Relaxed surfaces of SnSb3Nb4Os4 (P-43m)

Miller indices refer to the conventional cell with roughly a = 6.2 Å. A slab's termination, or an adsorbate's site, needn't be the most stable one. Unless it was free, the lattice is the bulk crystal's, which may come from another functional.

A (111) slab (12 Nb, 12 Os, 9 Sb and 3 Sn atoms), relaxed in r2SCAN with the first 12 atoms held:
36
Lattice="8.7752 0 0 4.3876 7.5995 0 0 0 23.7361" pbc="T T F"
Nb 0 0 10.972
Nb 4.388 0 10.972
Nb 2.194 3.8 10.972
Nb 6.581 3.8 10.972
Os 2.178 1.257 11.861
Os 6.598 1.257 11.861
Os 4.388 5.085 11.861
Os 8.775 5.066 11.888
Sn 4.388 2.533 12.764
Sb 8.775 2.533 12.764
Sb 6.581 6.333 12.764
Sb 10.969 6.333 12.764
Nb 4.388 2.533 7.518
Nb 8.775 2.544 7.537
Nb 6.591 6.328 7.537
Nb 10.96 6.328 7.537
Os 4.388 0.015 8.249
Os 2.207 3.792 8.249
Os 6.568 3.792 8.249
Os 0 0 8.278
Sb 2.196 1.268 9.166
Sb 6.58 1.268 9.166
Sb 4.388 5.064 9.166
Sn 8.775 5.066 9.18
Nb 2.207 1.274 14.563
Nb 6.568 1.274 14.563
Nb 4.388 5.051 14.563
Nb 8.775 5.066 14.563
Os 4.388 2.533 15.45
Os 8.775 2.552 15.402
Os 6.598 6.323 15.402
Os 10.952 6.323 15.402
Sn 0 0 16.182
Sb 4.388 0.003 16.247
Sb 2.197 3.798 16.247
Sb 6.579 3.798 16.247

A (110) slab (12 Nb, 12 Os, 9 Sb and 3 Sn atoms), relaxed in r2SCAN with the first 12 atoms held:
36
Lattice="6.205 0 0 0 8.7752 0 0 0 25.7651" pbc="T T F"
Os 1.563 0 11.81
Nb 0 2.194 11.794
Sb 3.102 2.194 11.794
Os 1.563 4.388 11.778
Nb 0 6.581 11.794
Sb 3.102 6.581 11.794
Sb 0 0 13.988
Nb 3.102 0 13.988
Os 4.642 2.178 13.988
Sn 0 4.388 13.988
Nb 3.102 4.388 13.988
Os 4.642 6.598 13.988
Sb 3.224 2.198 7.221
Sb 3.224 6.577 7.221
Os 1.557 0 7.525
Nb 0.024 2.182 7.551
Os 1.531 4.388 7.563
Nb 0.024 6.593 7.551
Nb 3.029 0 9.548
Os 4.654 2.211 9.565
Nb 3.036 4.388 9.55
Os 4.654 6.564 9.565
Sn 6.161 0 9.66
Sb 6.161 4.388 9.661
Sb 3.057 2.188 16.123
Sb 3.057 6.587 16.123
Os 1.564 0 16.226
Nb 6.139 2.212 16.216
Os 1.58 4.388 16.231
Nb 6.139 6.564 16.216
Os 4.629 2.21 18.23
Nb 3.141 4.388 18.234
Os 4.629 6.565 18.23
Nb 3.125 0 18.253
Sn 0.03 0 18.503
Sb 0.098 4.388 18.558

A (221) slab (20 Nb, 20 Os, 15 Sb and 5 Sn atoms), relaxed in r2SCAN with the first 20 atoms held:
60
Lattice="8.7752 0 0 4.3876 13.1628 0 0 0 25.1216" pbc="T T F"
Os 4.388 6.598 10.998
Os 8.775 6.587 11.029
Nb 4.388 1.463 11.527
Nb 8.775 1.463 11.527
Sb 6.581 8.044 11.527
Sb 10.969 8.044 11.527
Os 2.178 2.914 12.04
Os 6.598 2.914 12.04
Sn 4.388 4.388 12.561
Sb 8.775 4.388 12.561
Nb 6.581 10.969 12.561
Nb 10.969 10.969 12.561
Os 4.388 12.448 13.066
Os 8.775 12.437 13.097
Sb 2.194 0.731 13.595
Sb 6.581 0.731 13.595
Nb 4.388 7.313 13.595
Nb 8.775 7.313 13.595
Os 6.598 8.764 14.108
Os 10.953 8.764 14.108
Nb 8.775 2.928 7.576
Nb 4.388 3.012 7.645
Os 2.221 4.317 8.048
Os 6.554 4.317 8.048
Sb 4.388 6.041 8.277
Sn 8.775 5.885 8.391
Nb 6.593 12.436 8.559
Nb 10.957 12.436 8.559
Os 4.388 0.735 8.936
Os 8.775 0.726 8.93
Sb 2.185 2.138 9.491
Sb 6.59 2.138 9.491
Nb 4.388 8.739 9.527
Nb 8.775 8.783 9.539
Os 6.574 10.221 9.966
Os 10.976 10.221 9.966
Nb 2.219 5.098 10.497
Nb 6.556 5.098 10.497
Sb 4.388 11.664 10.463
Sn 8.775 11.675 10.485
Sn 4.388 10.216 14.544
Sb 8.775 10.214 14.548
Nb 2.205 3.676 14.668
Nb 6.57 3.676 14.668
Os 8.775 5.118 15.099
Os 4.388 5.122 15.161
Sb 6.586 6.582 15.738
Sb 10.964 6.582 15.738
Nb 4.388 13.045 15.677
Nb 8.775 13.065 15.68
Os 2.212 1.364 16.146
Os 6.564 1.364 16.146
Sb 4.388 2.841 16.549
Sn 8.775 2.817 16.48
Nb 6.563 9.456 16.543
Nb 10.987 9.456 16.543
Os 4.388 10.91 17.1
Os 8.775 10.911 17.056
Sb 6.58 12.304 17.674
Sb 10.97 12.304 17.674

A (100) slab (16 Nb, 16 Os, 12 Sb and 4 Sn atoms), relaxed in r2SCAN with the first 20 atoms held:
48
Lattice="6.205 0 0 0 12.41 0 0 0 27.19" pbc="T T F"
Sn 0 0 12.032
Nb 3.102 0 12.032
Nb 0 3.102 12.032
Sb 3.102 3.102 12.032
Sn 0 6.205 12.032
Nb 3.102 6.205 12.032
Nb 0 9.307 12.032
Sb 3.102 9.307 12.032
Os 4.642 1.563 13.595
Os 1.563 4.642 13.595
Os 4.642 7.768 13.595
Os 1.563 10.847 13.595
Nb 0 0 15.135
Sb 3.102 0 15.135
Sb 0 3.102 15.135
Nb 3.102 3.102 15.135
Nb 0 6.205 15.135
Sb 3.102 6.205 15.135
Sb 0 9.307 15.135
Nb 3.102 9.307 15.135
Os 4.66 1.545 7.732
Os 4.66 7.75 7.732
Sb 0.158 3.26 8.809
Sb 2.944 6.046 8.809
Sb 0.158 9.465 8.809
Sb 2.944 12.251 8.809
Nb 6.106 0.099 9.041
Nb 3.207 2.998 9.023
Nb 6.106 6.304 9.041
Nb 3.207 9.203 9.023
Os 1.569 1.563 10.466
Os 4.642 4.636 10.466
Os 1.569 7.768 10.466
Os 4.642 10.841 10.466
Os 1.56 1.562 16.686
Os 4.643 4.645 16.686
Os 1.56 7.767 16.686
Os 4.643 10.85 16.686
Nb 0.116 3.222 18.142
Nb 2.983 6.089 18.142
Nb 0.116 9.427 18.142
Nb 2.983 12.294 18.142
Sb 3.28 2.926 18.348
Sb 3.28 9.131 18.348
Sn 6.059 0.146 18.361
Sn 6.059 6.351 18.361
Os 1.588 4.617 19.472
Os 1.588 10.822 19.472
